Relaxed crystal structures

In7RhAs8S32 (I-4), relaxed in r2SCAN+rVV10:
{"group": "I-4", "cell": {"a": 11.508, "c": 18.161}, "sites": [["In", "2a", 0, 0, 0], ["In", "4f", 0, 0.5, 0.0021], ["In", "8g", 0.2486, 0.2512, 0.7498], ["Rh", "2b", 0, 0, 0.5], ["As", "8g", 0.0004, 0.7506, 0.1257], ["As", "8g", 0.0032, 0.2496, 0.6199], ["S", "8g", 0.1019, 0.1258, 0.1891], ["S", "8g", 0.1028, 0.127, 0.686], ["S", "8g", 0.1049, 0.6269, 0.1874], ["S", "8g", 0.1046, 0.6292, 0.6819], ["S", "8g", 0.1118, 0.8554, 0.5489], ["S", "8g", 0.1244, 0.3525, 0.0636], ["S", "8g", 0.1238, 0.854, 0.0631], ["S", "8g", 0.1277, 0.3572, 0.5613]]}

PdIn7As8S32 (C2), relaxed in r2SCAN+rVV10:
{"group": "C2", "cell": {"a": 16.315, "b": 17.876, "c": 11.523, "beta": 134.34}, "sites": [["Pd", "2a", 0, 0, 0], ["In", "2a", 0, 0.5286, 0], ["In", "2b", 0, 0.0245, 0.5], ["In", "2b", 0, 0.5303, 0.5], ["In", "4c", 0.2463, 0.2739, 0.4967], ["In", "4c", 0.2491, 0.2778, 0.9995], ["As", "4c", 0.0014, 0.655, 0.7516], ["As", "4c", 0.0043, 0.1428, 0.2458], ["As", "4c", 0.2435, 0.4059, 0.7428], ["As", "4c", 0.2478, 0.4029, 0.2491], ["S", "4c", 0.1013, 0.7189, 0.2276], ["S", "4c", 0.1042, 0.7181, 0.73], ["S", "4c", 0.1045, 0.2114, 0.227], ["S", "4c", 0.1059, 0.0701, 0.9682], ["S", "4c", 0.108, 0.2035, 0.7459], ["S", "4c", 0.1223, 0.5926, 0.4735], ["S", "4c", 0.1231, 0.5919, 0.976], ["S", "4c", 0.125, 0.3398, 0.5217], ["S", "4c", 0.1262, 0.0885, 0.4817], ["S", "4c", 0.1258, 0.3401, 0.0239], ["S", "4c", 0.1311, 0.8404, 0.5257], ["S", "4c", 0.1312, 0.8425, 0.0325], ["S", "4c", 0.1384, 0.4645, 0.7652], ["S", "4c", 0.1441, 0.4663, 0.2684], ["S", "4c", 0.1479, 0.9648, 0.7717], ["S", "4c", 0.159, 0.9797, 0.2753]]}

AgIn8As7S32 (P1), relaxed in r2SCAN+rVV10:
{"group": "P1", "cell": {"a": 11.553, "b": 11.535, "c": 12.154, "alpha": 118.38, "beta": 117.67, "gamma": 90.17}, "sites": [["In", "1a", 0, 0, 0], ["In", "1a", -0.0008, 0.0116, 0.4932], ["In", "1a", 0.0209, 0.5151, 0.0163], ["In", "1a", -0.0122, 0.5018, 0.4663], ["In", "1a", 0.4946, 0.0096, -0.0058], ["In", "1a", 0.5052, 0.0138, 0.5019], ["In", "1a", 0.4938, 0.5079, -0.0155], ["In", "1a", 0.5154, 0.5033, 0.4948], ["Ag", "1a", 0.1517, 0.3645, 0.2478], ["As", "1a", 0.1203, 0.3888, 0.7353], ["As", "1a", 0.1342, 0.8839, 0.2479], ["As", "1a", 0.1188, 0.8839, 0.7429], ["As", "1a", 0.6206, 0.3875, 0.2392], ["As", "1a", 0.6436, 0.3917, 0.7557], ["As", "1a", 0.6251, 0.884, 0.2433], ["As", "1a", 0.622, 0.8746, 0.7405], ["S", "1a", 0.106, 0.0788, 0.3838], ["S", "1a", 0.2218, 0.4618, 0.1493], ["S", "1a", 0.3426, 0.2734, 0.3105], ["S", "1a", 0.4267, 0.2234, 0.1069], ["S", "1a", 0.0756, 0.0688, 0.8728], ["S", "1a", 0.1784, 0.4331, 0.6088], ["S", "1a", 0.2839, 0.3208, 0.8499], ["S", "1a", 0.4532, 0.2304, 0.6275], ["S", "1a", 0.0274, 0.5224, 0.2954], ["S", "1a", 0.1892, 0.9115, 0.1123], ["S", "1a", 0.2972, 0.8304, 0.3823], ["S", "1a", 0.4394, 0.7192, 0.1189], ["S", "1a", 0.0856, 0.5725, 0.8704], ["S", "1a", 0.1834, 0.9295, 0.6223], ["S", "1a", 0.2856, 0.8257, 0.8696], ["S", "1a", 0.4388, 0.7033, 0.6129], ["S", "1a", 0.5857, 0.0704, 0.371], ["S", "1a", 0.6712, 0.4116, 0.0994], ["S", "1a", 0.7782, 0.323, 0.3634], ["S", "1a", 0.99, 0.1947, 0.2054], ["S", "1a", 0.5826, 0.0628, 0.8658], ["S", "1a", 0.7081, 0.4349, 0.6346], ["S", "1a", 0.8055, 0.3281, 0.8786], ["S", "1a", 0.9348, 0.2213, 0.6077], ["S", "1a", 0.5939, 0.5786, 0.373], ["S", "1a", 0.6827, 0.928, 0.1172], ["S", "1a", 0.7915, 0.8233, 0.3654], ["S", "1a", 0.9462, 0.7251, 0.1242], ["S", "1a", 0.5994, 0.577, 0.8797], ["S", "1a", 0.6836, 0.9191, 0.6169], ["S", "1a", 0.787, 0.8137, 0.8635], ["S", "1a", 0.9361, 0.7147, 0.6113]]}

In8TcAs7S32 (I-4), relaxed in r2SCAN:
{"group": "I-4", "cell": {"a": 11.616, "c": 18.828}, "sites": [["In", "8g", 0.0005, 0.2506, 0.3754], ["In", "8g", 0.0008, 0.7474, 0.8723], ["Tc", "2a", 0, 0, 0], ["As", "2b", 0, 0, 0.5], ["As", "4f", 0, 0.5, 0.5008], ["As", "8g", 0.2481, 0.7499, 0.2497], ["S", "8g", 0.1037, 0.6199, 0.061], ["S", "8g", 0.1042, 0.6196, 0.5625], ["S", "8g", 0.1045, 0.1193, 0.5617], ["S", "8g", 0.1083, 0.1189, 0.0624], ["S", "8g", 0.1285, 0.3518, 0.6897], ["S", "8g", 0.13, 0.3558, 0.1889], ["S", "8g", 0.1295, 0.8544, 0.1877], ["S", "8g", 0.1315, 0.8538, 0.6882]]}

In7OsAs8S32 (C2), relaxed in r2SCAN:
{"group": "C2", "cell": {"a": 16.422, "b": 18.481, "c": 11.65, "beta": 134.5}, "sites": [["In", "2a", 0, 0, 0], ["In", "2a", 0, 0.4975, 0], ["In", "2b", 0, 0.9988, 0.5], ["In", "4c", 0.2484, 0.7486, 0.9999], ["In", "4c", 0.2498, 0.7502, 0.4982], ["Os", "2b", 0, 0.5104, 0.5], ["As", "4c", 0.0001, 0.8739, 0.2486], ["As", "4c", 0.0065, 0.377, 0.7524], ["As", "4c", 0.2484, 0.1237, 0.2493], ["As", "4c", 0.2488, 0.6222, 0.2496], ["S", "4c", 0.0989, 0.4482, 0.47], ["S", "4c", 0.1029, 0.8103, 0.7347], ["S", "4c", 0.1052, 0.8124, 0.2331], ["S", "4c", 0.1077, 0.3105, 0.7361], ["S", "4c", 0.1094, 0.3197, 0.2465], ["S", "4c", 0.1189, 0.9355, 0.4713], ["S", "4c", 0.1197, 0.9361, 0.9734], ["S", "4c", 0.1245, 0.4351, 0.9802], ["S", "4c", 0.1292, 0.6831, 0.0258], ["S", "4c", 0.1313, 0.1841, 0.0249], ["S", "4c", 0.132, 0.1848, 0.5288], ["S", "4c", 0.1322, 0.6871, 0.5298], ["S", "4c", 0.1414, 0.553, 0.7531], ["S", "4c", 0.143, 0.0626, 0.2645], ["S", "4c", 0.1454, 0.0609, 0.7646], ["S", "4c", 0.1445, 0.5597, 0.2657]]}

In8MoAs7S32 (I-4), relaxed in r2SCAN+rVV10:
{"group": "I-4", "cell": {"a": 11.358, "c": 18.926}, "sites": [["In", "8g", 0.0008, 0.2503, 0.3748], ["In", "8g", 0.0007, 0.7441, 0.873], ["Mo", "2a", 0, 0, 0], ["As", "2b", 0, 0, 0.5], ["As", "4f", 0, 0.5, 0.0005], ["As", "8g", 0.2485, 0.7507, 0.2494], ["S", "8g", 0.1025, 0.6251, 0.0623], ["S", "8g", 0.1021, 0.625, 0.5615], ["S", "8g", 0.1042, 0.1237, 0.5618], ["S", "8g", 0.1078, 0.1235, 0.0646], ["S", "8g", 0.1224, 0.3506, 0.6899], ["S", "8g", 0.126, 0.3562, 0.1901], ["S", "8g", 0.1261, 0.8527, 0.6884], ["S", "8g", 0.1264, 0.8547, 0.1869]]}

PtIn7As8S32 (C2), relaxed in r2SCAN+rVV10:
{"group": "C2", "cell": {"a": 16.39, "b": 17.811, "c": 11.582, "beta": 134.56}, "sites": [["Pt", "2a", 0, 0, 0], ["In", "2a", 0, 0.4845, 0], ["In", "2b", 0, 0.4828, 0.5], ["In", "2b", 0, 0.9908, 0.5], ["In", "4c", 0.2472, 0.7386, 0.4985], ["In", "4c", 0.2479, 0.7351, 0.9969], ["As", "4c", 0.0023, 0.3583, 0.7528], ["As", "4c", 0.0044, 0.8699, 0.2513], ["As", "4c", 0.2462, 0.6055, 0.7471], ["As", "4c", 0.2473, 0.6114, 0.2481], ["S", "4c", 0.1006, 0.2945, 0.2272], ["S", "4c", 0.1032, 0.8021, 0.2294], ["S", "4c", 0.1058, 0.2956, 0.733], ["S", "4c", 0.1073, 0.8087, 0.7417], ["S", "4c", 0.1079, 0.9437, 0.9647], ["S", "4c", 0.1215, 0.4211, 0.472], ["S", "4c", 0.1234, 0.4214, 0.9777], ["S", "4c", 0.1252, 0.6746, 0.0235], ["S", "4c", 0.1268, 0.9257, 0.4847], ["S", "4c", 0.1279, 0.6698, 0.5229], ["S", "4c", 0.131, 0.1714, 0.0315], ["S", "4c", 0.1311, 0.1737, 0.5263], ["S", "4c", 0.1384, 0.5487, 0.7657], ["S", "4c", 0.1445, 0.5475, 0.2676], ["S", "4c", 0.1481, 0.0499, 0.7719], ["S", "4c", 0.1589, 0.0278, 0.2712]]}

AuIn8As7S32 (P1), relaxed in r2SCAN+rVV10:
{"group": "P1", "cell": {"a": 11.607, "b": 11.612, "c": 12.13, "alpha": 118.17, "beta": 118.42, "gamma": 89.92}, "sites": [["In", "1a", 0, 0, 0], ["In", "1a", 0.0048, 0.0206, 0.4995], ["In", "1a", 0.0247, 0.5289, 0.0269], ["In", "1a", -0.0129, 0.5125, 0.4905], ["In", "1a", 0.4998, 0.0079, -0.0108], ["In", "1a", 0.515, 0.0211, 0.5103], ["In", "1a", 0.5069, 0.5154, -0.0023], ["In", "1a", 0.4895, 0.4927, 0.4748], ["Au", "1a", 0.1101, 0.3646, 0.2462], ["As", "1a", 0.1296, 0.3965, 0.7497], ["As", "1a", 0.1397, 0.8958, 0.2568], ["As", "1a", 0.1227, 0.8915, 0.7512], ["As", "1a", 0.6237, 0.3794, 0.2413], ["As", "1a", 0.6437, 0.3947, 0.7576], ["As", "1a", 0.6302, 0.8899, 0.2493], ["As", "1a", 0.6265, 0.8706, 0.7379], ["S", "1a", 0.109, 0.0891, 0.3905], ["S", "1a", 0.2167, 0.4966, 0.2053], ["S", "1a", 0.3018, 0.2892, 0.3324], ["S", "1a", 0.4365, 0.216, 0.1074], ["S", "1a", 0.0792, 0.0742, 0.8793], ["S", "1a", 0.1834, 0.4401, 0.6197], ["S", "1a", 0.2954, 0.3322, 0.8691], ["S", "1a", 0.4631, 0.2307, 0.6453], ["S", "1a", -0.0202, 0.5171, 0.283], ["S", "1a", 0.1954, 0.9217, 0.1217], ["S", "1a", 0.3035, 0.845, 0.3952], ["S", "1a", 0.4477, 0.7233, 0.1265], ["S", "1a", 0.0935, 0.5794, 0.8826], ["S", "1a", 0.185, 0.9319, 0.6266], ["S", "1a", 0.2901, 0.8306, 0.8748], ["S", "1a", 0.4414, 0.7074, 0.6149], ["S", "1a", 0.5912, 0.0754, 0.3757], ["S", "1a", 0.6809, 0.408, 0.1051], ["S", "1a", 0.786, 0.3241, 0.3764], ["S", "1a", 0.9616, 0.179, 0.1896], ["S", "1a", 0.5921, 0.0599, 0.865], ["S", "1a", 0.6905, 0.4279, 0.6207], ["S", "1a", 0.8147, 0.3376, 0.8838], ["S", "1a", 0.9451, 0.2296, 0.6223], ["S", "1a", 0.591, 0.5677, 0.3675], ["S", "1a", 0.6871, 0.9287, 0.1206], ["S", "1a", 0.7999, 0.833, 0.3753], ["S", "1a", 0.9509, 0.7384, 0.1318], ["S", "1a", 0.6045, 0.5801, 0.8857], ["S", "1a", 0.6866, 0.9139, 0.6129], ["S", "1a", 0.7914, 0.8092, 0.8616], ["S", "1a", 0.9385, 0.7263, 0.6258]]}

In7IrAs8S32 (I-4), relaxed in r2SCAN+rVV10:
{"group": "I-4", "cell": {"a": 11.515, "c": 18.153}, "sites": [["In", "2a", 0, 0, 0], ["In", "4f", 0, 0.5, 0.0022], ["In", "8g", 0.2486, 0.2511, 0.7497], ["Ir", "2b", 0, 0, 0.5], ["As", "8g", 0.0003, 0.7505, 0.1257], ["As", "8g", 0.0032, 0.2501, 0.62], ["S", "8g", 0.1019, 0.1259, 0.1891], ["S", "8g", 0.1025, 0.1273, 0.686], ["S", "8g", 0.1049, 0.6269, 0.1874], ["S", "8g", 0.1054, 0.6291, 0.6816], ["S", "8g", 0.1115, 0.8557, 0.5475], ["S", "8g", 0.1244, 0.3525, 0.0635], ["S", "8g", 0.1236, 0.8541, 0.0631], ["S", "8g", 0.1278, 0.3575, 0.5614]]}
